Relaxed surfaces of Rb3SiTe3 (C2/m)

Miller indices refer to the conventional cell with roughly a = 9.9 Å, b = 14.2 Å, c = 9.2 Å, beta = 117.3°. A slab's termination, or an adsorbate's site, needn't be the most stable one. Unless it was free, the lattice is the bulk crystal's, which may come from another functional.

A (001) slab (12 Rb, 4 Si and 12 Te atoms), relaxed in r2SCAN:
28
Lattice="8.7015 0 0 -2.972 8.1782 0 0 0 32.2673" pbc="T T F"
Rb 5.932 4.582 8.276
Te 7.126 1.442 9.627
Rb 1.832 2.803 9.597
Te -1.116 7.317 9.602
Si 5.457 7.821 10.869
Te 4.038 5.712 11.062
Rb 1.441 8.151 11.912
Rb 7.167 4.02 12.17
Si 0.278 0.392 13.12
Te 1.744 2.477 13.101
Te 6.866 0.943 14.403
Te -1.421 6.794 14.391
Rb 3.723 5.365 14.708
Rb 3.616 1.063 16.103
Rb -0.248 3.744 16.164
Rb 5.375 7.621 17.559
Te 5.203 3.865 17.864
Te 1.818 6.192 17.876
Si 3.09 4.415 19.147
Te 1.624 2.331 19.166
Rb 4.902 0.787 20.097
Rb -1.045 4.835 20.356
Te 5.059 7.274 21.205
Si 3.641 5.165 21.399
Te 4.944 3.366 22.64
Rb 1.536 2.005 22.67
Te 1.512 5.669 22.666
Rb 6.138 0.226 23.992
